Relaxed structures from a DFT study of an O vacancy holding one H in amorphous InGaZnO4

They can include metastable forms and reference structures, such as a clean host or a free molecule. Learned potentials proposed many of the starting structures, and made any amorphous part.

A periodic cell (Ga24HIn24O95Zn24, charge +1), relaxed in r2SCAN:
168
Lattice="12.9318 0 0 0 12.9318 0 0 0 12.9318" pbc="T T T"
O 11.11 1.647 0.091
In 7.795 3.529 0.147
Zn 2.754 9.816 0.09
O 0.115 6.296 0.295
O 4.459 8.742 0.309
Zn 11.089 6.097 0.357
O 1.779 11.667 0.438
O 7.965 1.414 0.49
In 6.247 7.031 0.535
O 2.432 1.414 0.626
O 7.764 5.577 0.745
O 5.044 0.958 0.845
Ga 3.182 5.434 0.797
Ga 1.461 2.957 0.855
O 1.127 9.146 0.88
Ga 0.19 10.754 1.012
O 4.872 5.697 1.37
In 5.572 10.159 1.384
In 11.052 3.279 1.494
Ga 0.64 7.54 1.547
Ga 8.67 11.566 1.565
Zn 10.468 8.612 1.696
O 6.941 8.618 1.762
Zn 2.613 12.794 1.815
O 6.831 11.809 1.934
O 0.045 2.625 1.99
O 8.97 3.355 1.994
O 2.31 4.198 1.961
O 10.892 5.338 2.207
O 4.019 11.338 2.323
O 1.995 6.618 2.394
O 9.569 10.171 2.361
O 9.638 12.856 2.476
In 8.765 5.432 2.574
O 12.245 8.111 2.748
O 12.631 11.059 2.741
In 8.444 1.521 2.82
In 5.264 0.18 2.933
O 9.439 7.432 3.049
Zn 5.301 5.295 3.143
O 6.459 1.84 3.236
O 3.072 0.748 3.439
Ga 1.468 4.93 3.436
Zn 10.902 11.676 3.446
In 8.091 8.951 3.517
O 2.392 9.092 3.739
Ga 12.911 2.273 3.829
O 11.118 2.699 3.828
O 7.119 4.999 3.834
Ga 2.936 7.37 3.82
Zn 0.41 9.606 3.824
In 11.221 6.589 3.927
O 4.715 7.02 3.897
Ga 3.641 10.467 3.944
Zn 3.224 2.584 4.033
O 5.32 9.732 4.144
O 1.448 3.268 4.348
O 4.532 3.908 4.333
O 12.869 5.434 4.403
O 0.252 0.656 4.638
In 6.452 3.134 4.869
O 9.502 5.171 4.916
O 2.408 5.864 4.891
O 8.545 2.243 5.023
O 8.223 10.338 4.995
O 5.419 12.524 4.972
Ga 1.977 0.185 5.08
Ga 10.054 3.343 5.144
O 7.27 7.587 5.157
Ga 5.453 8.212 5.225
O 2.71 11.434 5.167
O 10.709 11.932 5.328
Zn 6.495 11.038 5.524
Ga 7.675 5.77 5.551
O 0.361 9.577 5.733
Zn 4.25 5.505 5.756
O 3.054 1.471 5.932
O 11.282 7.207 5.938
Ga 0.907 5.449 6.026
O 6.233 4.816 6.335
Zn 12.122 12.781 6.281
Ga 9.404 11.11 6.377
O 4.378 7.36 6.464
Zn 8.099 1.205 6.646
In 4.806 0.539 6.694
O 6.279 2.079 6.727
Ga 12.643 8.2 6.689
Zn 1.736 10.622 6.674
O 6.002 9.493 6.777
O 7.791 12.192 6.813
O 10.553 3.571 6.876
O 0.634 3.884 6.93
O 1.05 12.504 6.951
In 10.416 5.687 7.092
In 7.844 8.44 7.132
O 9.599 9.398 7.183
O 3.475 4.557 7.32
O 8.448 6.267 7.266
O 0.85 6.785 7.257
In 2.338 2.78 7.359
In 5.361 3.717 7.999
O 10.312 11.687 8.035
O 11.818 1.055 8.089
In 4.58 8.568 8.131
O 2.748 9.935 8.176
In 12.12 3.238 8.328
O 4.164 1.954 8.361
O 12.381 8.706 8.429
O 5.085 12.327 8.468
O 8.554 1.151 8.647
Zn 10.78 9.873 8.709
O 11.496 5.305 8.793
Zn 2.901 5.727 8.825
Ga 10.274 0.357 8.909
O 6.841 7.728 8.865
In 7.172 12.278 8.853
In 0.771 0.141 8.961
O 1.273 2.311 9.11
Zn 12.818 6.632 9.089
Zn 7.742 5.972 9.178
O 3.289 7.461 9.369
O 6.712 4.233 9.527
In 1.175 9.391 9.586
Zn 3.73 10.834 9.72
O 0.099 11.199 9.683
Ga 4.45 0.763 9.768
O 4.03 4.387 9.893
O 7.738 10.651 9.903
Zn 7.557 2.324 9.98
O 2.838 12.551 9.965
O 1.295 5.347 10.126
O 5.193 9.467 10.109
O 11.243 2.966 10.215
Ga 7.038 8.935 10.345
O 6.318 0.751 10.476
O 9.194 5.938 10.468
O 10.254 9.369 10.533
In 2.262 3.464 10.7
O 10.245 12.762 10.709
O 0.211 7.831 10.79
Ga 10.058 4.329 10.87
Ga 5.463 4.704 10.993
O 0.177 0.617 11.102
O 2.651 9.704 11.085
Zn 9.261 10.933 11.097
O 3.625 1.695 11.199
Zn 11.985 11.881 11.179
O 8.714 3.07 11.263
Zn 9.108 7.763 11.326
In 4.022 7.943 11.261
O 5.617 6.469 11.51
Ga 12.152 2.187 11.625
Ga 1.064 6.417 11.645
H 5.492 10.718 11.649
Zn 11.732 8.881 11.722
In 2.1 0.207 11.858
O 0.674 3.216 12.123
O 5.858 3.386 12.236
Zn 9.541 0.803 12.366
O 2.704 6.662 12.42
O 5.333 11.309 12.406
In 6.588 0.052 12.629
O 3.22 3.87 12.629
O 10.742 4.405 12.572
O 11.876 10.644 12.633
O 8.552 11.833 12.669
Ga 4.333 2.362 12.83
O 10.448 7.847 12.865

A periodic cell (Ga24HIn24O95Zn24, charge +1), relaxed in HSE06:
168
Lattice="12.9318 0 0 0 12.9318 0 0 0 12.9318" pbc="T T T"
O 11.106 1.662 0.074
In 7.789 3.521 0.149
Zn 2.743 9.808 0.072
O 0.122 6.342 0.284
O 4.462 8.759 0.286
Zn 11.11 6.097 0.369
O 1.79 11.682 0.425
O 7.956 1.416 0.486
In 6.248 7.019 0.539
O 2.432 1.422 0.619
O 5.042 0.955 0.849
Ga 3.19 5.424 0.77
O 7.747 5.558 0.763
Ga 1.446 2.95 0.856
O 1.141 9.166 0.921
Ga 0.206 10.77 1.012
O 4.855 5.722 1.384
In 5.57 10.159 1.365
In 11.048 3.279 1.489
Ga 0.641 7.556 1.56
Ga 8.648 11.564 1.574
Zn 10.458 8.608 1.705
O 6.907 8.606 1.777
Zn 2.656 12.804 1.8
O 2.248 4.244 1.917
O 6.818 11.795 1.939
O 0.027 2.598 1.975
O 8.973 3.347 1.986
O 10.883 5.334 2.215
O 4.034 11.329 2.336
O 1.967 6.637 2.436
O 9.538 10.163 2.351
O 9.615 12.858 2.472
In 8.766 5.423 2.572
O 12.231 8.107 2.748
O 12.622 11.062 2.732
In 8.443 1.528 2.818
In 5.276 0.164 2.95
O 9.425 7.422 3.054
Zn 5.3 5.3 3.15
O 6.47 1.812 3.254
O 3.092 0.746 3.444
Ga 1.456 4.949 3.431
Zn 10.894 11.687 3.436
In 8.082 8.94 3.514
Ga 12.907 2.267 3.814
O 11.121 2.7 3.821
O 7.126 4.994 3.828
Ga 2.926 7.369 3.847
O 2.395 9.091 3.766
Zn 0.41 9.613 3.822
In 11.217 6.59 3.924
O 4.698 7.004 3.933
Ga 3.64 10.466 3.955
Zn 3.217 2.583 4.057
O 5.303 9.724 4.181
O 1.439 3.274 4.306
O 4.543 3.896 4.325
O 12.861 5.438 4.41
O 0.262 0.665 4.641
In 6.457 3.138 4.856
O 9.498 5.167 4.91
O 2.399 5.853 4.902
O 8.55 2.247 5.014
O 8.216 10.331 4.976
O 5.415 12.519 4.984
Ga 1.982 0.189 5.079
Ga 10.055 3.344 5.131
O 7.265 7.581 5.164
Ga 5.452 8.205 5.242
O 2.701 11.44 5.165
O 10.703 11.925 5.32
Ga 7.678 5.766 5.545
Zn 6.49 11.021 5.529
O 0.353 9.572 5.731
Zn 4.248 5.508 5.761
O 3.045 1.472 5.949
O 11.27 7.21 5.927
Ga 0.898 5.436 6.027
O 6.244 4.805 6.324
Zn 12.119 12.766 6.282
Ga 9.397 11.104 6.364
O 4.381 7.363 6.481
Zn 8.092 1.199 6.635
In 4.811 0.554 6.685
O 6.279 2.083 6.705
Ga 12.633 8.198 6.681
Zn 1.728 10.624 6.673
O 6.009 9.478 6.796
O 7.8 12.187 6.811
O 10.568 3.579 6.853
O 0.657 3.871 6.938
O 1.04 12.504 6.963
In 10.416 5.687 7.071
In 7.837 8.422 7.134
O 0.833 6.785 7.239
O 9.567 9.404 7.181
O 3.502 4.545 7.33
O 8.456 6.259 7.258
In 2.359 2.783 7.384
In 5.379 3.712 7.983
O 10.333 11.686 8.012
O 11.812 1.068 8.111
In 4.577 8.575 8.133
O 2.733 9.917 8.183
In 12.111 3.246 8.313
O 4.186 1.963 8.359
O 12.382 8.722 8.415
O 5.1 12.359 8.446
O 8.551 1.133 8.648
O 11.515 5.311 8.742
Zn 10.756 9.859 8.699
Zn 2.931 5.712 8.848
In 7.165 12.28 8.839
Ga 10.272 0.338 8.905
O 6.868 7.731 8.874
In 0.766 0.157 8.958
O 1.292 2.307 9.116
Zn 12.833 6.628 9.077
Zn 7.757 5.97 9.182
O 3.353 7.437 9.374
O 6.699 4.231 9.518
In 1.151 9.409 9.582
Zn 3.7 10.815 9.738
O 0.126 11.224 9.689
Ga 4.454 0.765 9.764
O 4.026 4.367 9.909
O 7.721 10.673 9.902
Zn 7.564 2.313 9.987
O 2.858 12.551 9.98
O 1.31 5.356 10.139
O 5.189 9.47 10.102
O 11.259 3.005 10.214
Ga 7.035 8.949 10.342
O 6.314 0.749 10.483
O 9.217 5.936 10.463
O 10.249 9.38 10.533
In 2.262 3.467 10.71
O 10.248 12.751 10.704
O 0.209 7.839 10.772
Ga 10.056 4.33 10.892
Ga 5.461 4.692 10.992
O 0.183 0.631 11.1
O 2.634 9.668 11.073
Zn 9.242 10.937 11.095
O 3.622 1.693 11.198
Zn 11.992 11.889 11.175
O 8.7 3.094 11.266
Zn 9.104 7.76 11.339
In 4.04 7.939 11.258
O 5.612 6.451 11.53
Ga 12.153 2.199 11.615
Ga 1.075 6.446 11.639
H 5.52 10.726 11.645
Zn 11.718 8.884 11.723
In 2.094 0.224 11.852
O 0.682 3.21 12.121
O 5.86 3.385 12.242
Zn 9.552 0.768 12.398
O 2.71 6.669 12.421
O 5.368 11.307 12.404
In 6.583 0.065 12.63
O 3.238 3.864 12.626
O 10.753 4.409 12.584
O 11.91 10.648 12.625
O 8.55 11.843 12.681
Ga 4.335 2.354 12.821
O 10.448 7.845 12.872

A periodic cell (Ga24HIn24O95Zn24, charge +1), relaxed in r2SCAN:
168
Lattice="12.9318 0 0 0 12.9318 0 0 0 12.9318" pbc="T T T"
O 11.116 1.637 0.087
In 7.827 3.566 0.099
Zn 2.711 9.704 0.212
O 0.09 6.269 0.287
O 4.445 8.696 0.304
Zn 11.096 6.068 0.382
O 7.918 1.449 0.504
O 1.75 11.636 0.452
O 2.41 1.393 0.629
O 7.849 5.775 0.569
In 6.119 7.141 0.571
Ga 3.179 5.421 0.797
O 5.038 1.026 0.864
Ga 1.455 2.937 0.86
O 1.039 9.112 0.889
Ga 0.142 10.747 0.964
In 5.565 10.282 1.153
O 4.861 5.717 1.405
In 11.017 3.257 1.531
Ga 8.662 11.619 1.537
Ga 0.594 7.501 1.563
Zn 10.419 8.625 1.702
O 6.849 8.716 1.785
Zn 2.58 12.766 1.826
O 6.821 11.866 1.889
O 0.031 2.645 1.989
O 8.897 3.42 1.973
O 2.305 4.191 1.951
O 10.854 5.35 2.223
O 9.528 10.202 2.331
O 4.031 11.326 2.311
O 1.985 6.616 2.393
In 8.726 5.496 2.523
O 9.615 12.91 2.458
O 12.192 8.094 2.736
O 12.582 11.061 2.685
In 8.365 1.544 2.762
In 5.24 0.191 2.928
O 9.378 7.472 3.049
Zn 5.261 5.327 3.189
O 6.408 1.87 3.252
O 3.054 0.767 3.42
Ga 1.458 4.937 3.423
Zn 10.879 11.71 3.395
In 8.015 9.003 3.513
O 2.371 9.097 3.69
Ga 12.895 2.294 3.827
O 11.098 2.726 3.8
O 7.109 5.065 3.806
Ga 2.92 7.384 3.827
Zn 0.378 9.618 3.766
In 11.175 6.595 3.937
Ga 3.637 10.46 3.93
Zn 3.222 2.599 4.024
O 4.692 7.024 4.019
O 1.438 3.284 4.343
O 4.515 3.926 4.346
O 5.272 9.745 4.325
O 12.85 5.44 4.383
O 0.227 0.677 4.622
In 6.448 3.179 4.865
O 9.492 5.192 4.903
O 2.391 5.875 4.887
O 8.523 2.268 5.003
O 8.194 10.363 4.998
O 5.42 12.539 4.964
Ga 1.958 0.213 5.051
Ga 10.029 3.359 5.123
O 2.623 11.443 5.079
O 7.269 7.636 5.222
O 10.688 11.965 5.261
Ga 5.45 8.226 5.369
Ga 7.672 5.816 5.547
Zn 6.46 11.036 5.581
O 0.279 9.577 5.664
Zn 4.236 5.568 5.782
O 3.045 1.481 5.918
O 11.27 7.22 5.938
Ga 0.896 5.416 6
O 6.218 4.863 6.319
Ga 9.403 11.138 6.324
Zn 12.073 12.797 6.275
Zn 8.084 1.217 6.629
O 4.38 7.393 6.618
Zn 1.641 10.648 6.585
In 4.821 0.585 6.669
O 6.285 2.131 6.722
Ga 12.675 8.18 6.656
O 10.571 3.575 6.849
O 7.822 12.202 6.819
O 0.638 3.864 6.926
O 6.042 9.507 6.918
O 1.007 12.535 6.932
In 10.428 5.681 7.065
O 0.844 6.748 7.234
In 7.908 8.482 7.221
O 9.652 9.498 7.23
O 3.453 4.579 7.312
O 8.462 6.249 7.261
In 2.349 2.776 7.366
O 10.451 11.831 7.901
In 5.345 3.745 7.986
O 11.847 1.136 8.107
In 4.362 8.836 8.134
O 2.612 9.977 8.053
In 12.135 3.276 8.334
O 4.156 1.974 8.368
O 12.469 8.713 8.398
O 5.169 12.403 8.392
Zn 11.131 10.129 8.524
O 8.564 1.166 8.626
O 11.479 5.326 8.795
Zn 2.871 5.807 8.767
In 0.749 0.138 8.941
Ga 10.291 0.437 8.882
In 7.187 12.245 8.852
O 1.304 2.283 9.123
Zn 12.816 6.66 9.076
O 7.277 7.753 9.071
Zn 7.84 5.905 9.165
O 3.065 7.573 9.363
O 6.726 4.209 9.519
In 1.307 9.4 9.587
O 0.051 11.171 9.618
Ga 4.475 0.723 9.745
Zn 7.524 2.316 9.944
O 4.031 4.475 9.86
O 7.759 10.611 9.937
O 1.277 5.338 10.117
H 9.744 8.899 10.099
O 5.215 9.289 10.097
O 3.046 12.391 10.13
O 11.312 2.954 10.245
O 10.385 9.568 10.38
O 6.335 0.755 10.463
Ga 7.051 8.916 10.499
O 9.135 5.761 10.599
In 2.293 3.478 10.682
Zn 4.191 10.865 10.746
O 10.279 12.796 10.67
O 0.186 7.842 10.792
Ga 10.078 4.204 10.909
Ga 5.467 4.717 10.967
O 0.232 0.574 11.102
Zn 9.247 11.067 11.077
O 3.648 1.742 11.167
In 3.972 7.858 11.23
O 2.665 9.654 11.208
Zn 12.005 11.881 11.169
O 8.763 2.885 11.27
O 5.581 6.462 11.522
Ga 12.211 2.134 11.648
Ga 1.033 6.41 11.628
Zn 11.669 8.793 11.733
In 2.17 0.194 11.872
Zn 8.652 7.137 11.947
O 0.696 3.214 12.121
O 5.894 3.432 12.224
Zn 9.489 0.932 12.292
O 5.28 11.38 12.289
O 2.663 6.645 12.436
In 6.538 0.067 12.612
O 3.254 3.888 12.613
O 10.627 4.378 12.647
O 11.836 10.595 12.569
O 8.558 11.907 12.649
Ga 4.361 2.393 12.806
O 10.367 7.805 12.866

A periodic cell (Ga24HIn24O95Zn24, charge +1), relaxed in HSE06:
168
Lattice="12.9318 0 0 0 12.9318 0 0 0 12.9318" pbc="T T T"
O 11.107 1.652 0.072
In 7.793 3.547 0.119
Zn 2.723 9.685 0.196
O 0.098 6.328 0.27
O 4.469 8.691 0.29
Zn 11.12 6.071 0.397
O 1.767 11.655 0.429
O 7.892 1.443 0.521
O 2.41 1.408 0.602
O 7.834 5.75 0.583
In 6.118 7.132 0.564
Ga 3.186 5.412 0.778
O 5.017 1.003 0.865
Ga 1.44 2.937 0.856
O 1.077 9.136 0.941
Ga 0.174 10.763 0.957
In 5.574 10.26 1.184
O 4.849 5.736 1.412
In 11.01 3.257 1.529
Ga 8.645 11.621 1.549
Ga 0.604 7.519 1.572
Zn 10.416 8.623 1.701
O 6.831 8.689 1.813
Zn 2.641 12.784 1.788
O 2.252 4.227 1.919
O 6.816 11.85 1.915
O 0.014 2.621 1.971
O 8.897 3.412 1.966
O 10.846 5.347 2.232
O 9.509 10.197 2.319
O 4.042 11.314 2.329
O 1.964 6.631 2.429
In 8.727 5.491 2.516
O 9.599 12.918 2.451
O 12.184 8.092 2.73
O 12.581 11.063 2.667
In 8.367 1.55 2.766
In 5.256 0.173 2.947
O 9.374 7.462 3.046
Zn 5.266 5.339 3.191
O 6.42 1.844 3.268
O 3.077 0.773 3.414
Ga 1.446 4.95 3.424
Zn 10.874 11.705 3.359
In 8.022 8.986 3.512
O 2.369 9.093 3.734
Ga 12.889 2.284 3.807
O 11.098 2.73 3.794
O 7.118 5.062 3.797
Zn 0.376 9.628 3.764
In 11.176 6.599 3.929
Ga 2.91 7.381 3.853
Ga 3.625 10.461 3.948
Zn 3.214 2.607 4.038
O 4.678 7.013 4.045
O 1.424 3.285 4.31
O 4.528 3.92 4.334
O 12.843 5.448 4.392
O 5.245 9.736 4.355
O 0.237 0.673 4.599
In 6.452 3.183 4.851
O 9.488 5.198 4.896
O 2.385 5.862 4.898
Ga 1.966 0.226 5.019
O 8.527 2.278 5.001
O 8.175 10.354 4.978
O 5.413 12.534 4.978
Ga 10.029 3.37 5.112
O 2.617 11.459 5.086
O 7.265 7.63 5.228
O 10.668 11.939 5.224
Ga 5.449 8.217 5.381
Ga 7.674 5.812 5.542
Zn 6.446 11.017 5.585
O 0.259 9.602 5.662
Zn 4.237 5.564 5.788
O 3.029 1.481 5.929
O 11.259 7.243 5.918
Ga 0.888 5.418 6.005
Zn 12.067 12.731 6.234
O 6.235 4.845 6.311
Ga 9.388 11.131 6.293
Zn 8.066 1.21 6.62
O 4.395 7.384 6.633
Ga 12.665 8.2 6.647
Zn 1.63 10.668 6.593
In 4.813 0.596 6.662
O 6.275 2.13 6.695
O 10.585 3.608 6.825
O 7.836 12.194 6.818
O 0.663 3.874 6.946
O 6.04 9.488 6.934
O 0.967 12.542 6.941
In 10.429 5.705 7.038
O 0.828 6.773 7.205
In 7.892 8.465 7.225
O 9.608 9.512 7.226
O 3.484 4.557 7.319
O 8.467 6.245 7.254
In 2.361 2.776 7.386
O 10.504 11.842 7.853
In 5.362 3.727 7.973
O 2.6 9.945 8.043
O 11.802 1.188 8.14
In 4.349 8.825 8.136
In 12.114 3.316 8.323
O 4.171 1.969 8.366
O 12.473 8.751 8.384
O 5.189 12.427 8.368
Zn 11.081 10.107 8.504
O 8.545 1.14 8.632
O 11.501 5.364 8.739
Zn 2.908 5.783 8.789
In 7.179 12.235 8.84
In 0.649 0.191 8.915
Ga 10.272 0.416 8.871
O 1.313 2.277 9.121
Zn 12.842 6.681 9.056
O 7.331 7.755 9.085
Zn 7.856 5.895 9.169
O 3.11 7.548 9.363
O 6.715 4.192 9.514
In 1.305 9.445 9.592
O 0.097 11.215 9.639
Ga 4.488 0.719 9.751
O 4.024 4.45 9.87
O 7.745 10.624 9.943
Zn 7.523 2.298 9.968
O 1.289 5.346 10.127
H 9.722 8.914 10.118
O 5.225 9.265 10.088
O 11.319 3.01 10.25
O 3.15 12.36 10.206
O 10.373 9.577 10.379
O 6.329 0.742 10.482
Ga 7.053 8.915 10.502
O 9.143 5.748 10.608
In 2.285 3.48 10.691
O 10.275 12.78 10.656
O 0.203 7.866 10.77
Zn 4.239 10.833 10.801
Ga 10.061 4.197 10.953
Ga 5.458 4.693 10.969
O 0.227 0.6 11.098
Zn 9.227 11.075 11.085
O 3.629 1.757 11.152
In 3.989 7.841 11.224
O 2.68 9.622 11.199
Zn 12.01 11.892 11.172
O 8.748 2.887 11.302
O 5.576 6.435 11.529
Ga 12.203 2.16 11.64
Ga 1.048 6.44 11.616
Zn 11.666 8.795 11.724
In 2.158 0.203 11.842
Zn 8.658 7.139 11.946
O 0.697 3.22 12.119
O 5.881 3.415 12.232
Zn 9.485 0.913 12.324
O 5.354 11.332 12.325
O 2.67 6.652 12.438
In 6.529 0.06 12.628
O 3.262 3.885 12.612
O 11.878 10.591 12.561
O 10.659 4.381 12.664
O 8.564 11.925 12.665
Ga 4.336 2.369 12.799
O 10.375 7.802 12.864

A periodic cell (Ga24HIn24O95Zn24, charge +1), relaxed in r2SCAN:
168
Lattice="12.9318 0 0 0 12.9318 0 0 0 12.9318" pbc="T T T"
In 7.878 3.693 0.049
O 11.114 1.68 0.067
O 12.885 6.22 0.246
Zn 2.643 9.65 0.225
O 4.375 8.731 0.33
Zn 10.912 6.082 0.364
O 7.919 1.466 0.47
O 1.788 11.57 0.486
O 2.303 1.321 0.673
In 6.075 7.058 0.675
O 4.978 0.931 0.84
Ga 3.13 5.366 0.763
Ga 1.44 2.919 0.865
O 7.647 5.69 0.917
O 0.939 9.081 0.854
Ga 0.136 10.768 1
In 5.518 10.322 1.082
O 4.769 5.637 1.425
In 10.989 3.274 1.534
Ga 0.47 7.46 1.508
Ga 8.656 11.621 1.498
Zn 10.381 8.601 1.627
O 6.756 8.739 1.774
O 6.819 11.829 1.926
Zn 2.551 12.723 1.865
O 12.924 2.657 1.997
O 8.91 3.387 2.007
O 2.246 4.201 1.966
O 10.84 5.358 2.242
O 9.477 10.172 2.283
O 1.816 6.619 2.43
O 4.06 11.269 2.408
O 9.589 12.89 2.473
In 8.312 1.536 2.69
In 8.7 5.429 2.658
O 12.134 8.122 2.723
O 12.597 11.11 2.722
In 5.219 0.186 2.886
O 9.374 7.459 3.047
O 6.36 1.876 3.212
Zn 5.215 5.237 3.181
O 3.035 0.74 3.435
Ga 1.388 4.93 3.434
In 8.032 8.999 3.399
Zn 10.948 11.853 3.426
Ga 12.864 2.295 3.83
O 4.62 7.076 3.76
Ga 2.817 7.369 3.794
O 2.355 9.115 3.76
Zn 0.336 9.595 3.756
O 11.084 2.738 3.853
O 7.03 4.974 3.884
In 11.162 6.619 3.944
Zn 3.173 2.584 3.998
Ga 3.641 10.457 4.037
O 1.407 3.272 4.332
O 4.464 3.895 4.395
O 12.815 5.461 4.432
O 0.2 0.667 4.619
O 5.212 9.799 4.774
In 6.4 3.109 4.881
O 2.396 5.855 4.886
O 5.452 12.578 4.931
O 8.492 2.248 4.98
O 9.413 5.17 4.964
Ga 1.931 0.216 5.065
O 7.198 7.537 5.084
Ga 5.392 8.024 5.135
O 8.191 10.104 5.141
Ga 9.992 3.337 5.164
O 2.636 11.468 5.156
O 10.667 12.058 5.298
Zn 6.608 11.171 5.433
Ga 7.592 5.726 5.594
O 0.145 9.636 5.646
Zn 4.164 5.445 5.823
O 3.03 1.485 5.91
O 11.132 7.246 5.949
Ga 0.874 5.463 6.036
Zn 12.079 12.875 6.313
O 6.147 4.82 6.364
Ga 9.508 11.182 6.431
O 4.426 7.35 6.515
Zn 8.109 1.228 6.593
Zn 1.536 10.648 6.567
In 4.774 0.556 6.656
O 6.268 2.065 6.732
Ga 12.532 8.24 6.65
In 8.141 8.481 6.785
O 7.857 12.178 6.75
O 10.474 3.555 6.912
O 0.657 3.854 6.871
O 1.005 12.559 6.95
In 10.356 5.675 7.13
O 0.85 6.896 7.125
O 9.805 9.496 7.207
O 8.377 6.366 7.285
In 2.335 2.766 7.369
O 3.446 4.56 7.414
O 6.4 9.207 7.673
In 5.338 3.698 8.049
In 4.222 8.739 8.041
O 2.551 9.943 7.999
O 10.442 11.792 8.011
O 11.854 1.129 8.103
In 12.165 3.274 8.304
O 4.121 1.947 8.373
O 12.444 8.733 8.415
O 5.162 12.379 8.369
O 8.593 1.172 8.567
O 11.747 5.343 8.56
Zn 10.991 10.027 8.746
In 7.197 12.399 8.799
Ga 10.31 0.441 8.913
In 0.798 0.126 8.977
Zn 3.001 5.71 8.951
Zn 0.011 6.723 9.008
O 1.313 2.286 9.135
O 6.869 4.159 9.345
Zn 7.89 5.878 9.277
O 3.058 7.529 9.357
Ga 6.863 9.236 9.512
In 1.273 9.419 9.582
Ga 4.454 0.707 9.74
O 0.064 11.182 9.664
Zn 7.544 2.355 9.886
O 7.801 7.743 9.898
O 7.731 10.794 9.904
O 4.238 4.461 9.981
O 5.084 9.301 9.994
O 1.349 5.291 10.14
O 2.987 12.392 10.086
O 11.394 2.99 10.249
O 9.605 5.765 10.208
O 6.323 0.803 10.409
O 10.316 9.449 10.509
In 2.358 3.445 10.709
Zn 4.137 10.87 10.714
O 10.257 12.813 10.69
O 0.222 7.825 10.778
Ga 10.094 4.151 10.893
Zn 9.468 7.646 10.905
O 0.251 0.563 11.116
Ga 5.779 4.786 11.064
Zn 9.264 10.954 11.11
O 3.634 1.682 11.195
O 8.813 2.799 11.213
O 2.629 9.653 11.201
Zn 11.968 11.902 11.173
In 3.929 7.873 11.258
H 7.409 5.091 11.458
Ga 12.252 2.119 11.646
Ga 0.976 6.352 11.635
O 5.467 6.554 11.655
Zn 11.787 8.907 11.736
In 2.178 0.149 11.902
O 0.689 3.24 12.129
Zn 9.477 1.017 12.218
O 5.255 11.419 12.225
O 5.891 3.328 12.262
In 6.55 0.097 12.548
O 2.58 6.638 12.48
O 11.825 10.68 12.626
O 8.496 11.86 12.617
O 3.194 3.79 12.669
O 10.305 4.4 12.704
Ga 4.401 2.37 12.805
O 10.41 7.853 12.768
